Relaxed structures from a DFT study of interstitial H in amorphous In-Ga-Zn oxide (In:Ga:Zn = 1:3:6)

They can include metastable forms and reference structures, such as a clean host or a free molecule. Learned potentials proposed many of the starting structures, and made any amorphous part.

A periodic cell (Ga21HIn7O84Zn42, charge -1), relaxed in HSE06:
155
Lattice="12.3828 0 0 0 12.3828 0 0 0 12.3828" pbc="T T T"
Zn 0.294 3.891 0.201
O 10.687 3.872 0.202
O 0.329 1.996 0.338
O 3.914 3.218 0.539
O 0.668 7.534 0.578
O 11.668 9.906 0.71
Ga 7.668 10.15 0.732
Ga 5.041 1.767 0.798
Zn 10.383 8.479 0.82
Ga 1.061 9.334 0.791
O 9.807 6.701 0.931
Zn 11.253 11.798 0.885
O 2.452 0.05 1.141
O 6.842 2.129 1.068
O 2.903 5.825 1.057
O 9.958 0.796 1.244
Ga 5.433 8.762 1.246
Zn 7.506 3.906 1.302
Zn 4.835 6.015 1.288
Zn 8.05 0.578 1.351
Ga 1.174 1.231 1.729
H 2.648 6.457 1.751
O 7.207 8.425 1.77
Zn 2.663 4.029 1.902
O 0.236 4.879 1.971
Zn 8.228 6.51 2.044
Zn 10.782 4.188 2.118
O 6.285 5.201 2.214
Ga 0.255 6.673 2.163
O 7.756 11.22 2.208
O 1.894 9.681 2.324
O 4.765 10.19 2.445
O 12.308 0.073 2.462
O 4.735 1.213 2.537
Zn 3.762 11.831 2.501
O 8.909 4.395 2.593
O 4.692 7.591 2.559
O 1.829 2.535 2.906
O 11.361 7.711 3.046
Zn 10.584 0.888 3.178
O 1.639 7.042 3.362
Zn 3.342 8.829 3.352
Zn 1.082 11.169 3.355
Zn 6.468 1.586 3.508
Zn 6.386 10.718 3.472
O 8.428 1.561 3.636
O 3.615 4.506 3.604
O 10.989 2.844 3.653
Zn 6.399 7.75 3.746
Zn 3.643 2.259 3.818
Ga 5.455 4.761 3.804
O 8.301 7.005 3.947
Ga 9.149 3.206 4.011
O 2.596 12.13 4.028
Ga 10.076 7.391 4.305
Zn 0.54 8.365 4.319
Zn 0.453 2.924 4.398
O 5.724 3.11 4.488
Zn 2.245 5.619 4.48
O 10.152 12.041 4.619
O 6.431 12.321 4.593
O 0.185 10.172 4.681
O 6.477 9.324 4.881
O 5.976 6.062 5.011
Zn 8.317 12.337 5.05
O 3.186 9.031 5.264
O 9.934 8.961 5.311
Ga 10.935 10.591 5.288
O 10.27 5.93 5.375
O 8.464 3.813 5.532
O 0.712 1.445 5.611
O 1.076 4.431 5.614
Ga 2.263 0.467 5.667
O 3.796 1.562 5.657
In 8.036 5.822 5.823
Zn 8.094 9.327 6.005
Zn 5.33 0.31 6.094
O 0.217 7.629 6.148
Zn 4.877 9.522 6.051
O 2.871 6.277 6.224
Zn 4.998 3.006 6.327
Zn 4.772 6.296 6.508
In 11.861 5.573 6.678
O 8.389 11.193 6.717
In 2.161 8.143 6.849
O 6.366 1.801 7.126
O 7.846 7.614 7.053
Zn 11.032 8.491 7.088
O 11.212 10.45 7.141
O 2.242 11.8 7.138
Zn 8.001 2.939 7.166
Ga 2.338 4.659 7.203
O 5.24 11.094 7.185
Zn 0.149 2.055 7.309
O 4.297 4.453 7.39
O 4.896 8.017 7.402
O 7.458 4.902 7.746
Zn 0.612 11.012 7.693
O 11.46 3.696 7.811
Zn 9.999 12.048 7.875
O 9.273 1.69 7.983
O 10.62 6.811 8.003
Zn 7.027 11.061 8.092
O 1.788 3.041 8.214
O 1.118 5.707 8.189
O 11.943 0.393 8.318
Ga 6.496 7.962 8.296
O 1.664 9.374 8.4
Zn 3.718 11.556 8.359
O 4.162 1.097 8.628
Zn 8.899 5.96 8.662
Ga 5.9 1.523 8.904
Zn 5.729 4.697 8.936
Ga 10.208 2.825 9.054
O 7.17 9.42 9.164
Ga 2.872 2.08 9.445
In 0.404 4.292 9.54
O 9.274 11.311 9.546
O 6.021 6.717 9.595
Zn 11.574 7.282 9.609
O 6.652 12.359 9.623
O 6.322 3.021 9.79
O 9.43 4.353 9.767
O 11.112 9.058 9.878
O 1.807 0.645 10.099
Ga 12.36 0.796 10.075
Zn 2.647 9.316 10.055
In 9.031 9.266 10.128
O 11.711 2.532 10.185
O 4.033 10.844 10.227
O 8.821 7.088 10.357
Ga 8.416 0.168 10.524
O 4.417 4.967 10.528
Ga 4.485 6.758 10.703
O 2.87 7.522 10.67
O 9.11 1.815 10.826
Zn 7.91 3.385 10.755
O 11.914 5.864 10.759
Zn 11.942 10.282 11.002
Ga 3.383 3.61 11.168
Ga 5.746 11.458 11.185
O 1.663 4.472 11.316
Zn 7.162 6.634 11.316
O 11.596 12.122 11.319
In 9.917 5.519 11.579
Zn 1.576 6.416 11.645
O 1.565 10.139 11.556
In 2.772 11.969 11.583
O 4.73 0.458 11.918
O 7.813 4.9 12.013
O 7.527 11.892 11.986
Zn 10.647 1.958 12.188
O 5.464 7.202 12.242
O 9.08 9.511 12.182
O 5.949 9.928 12.25
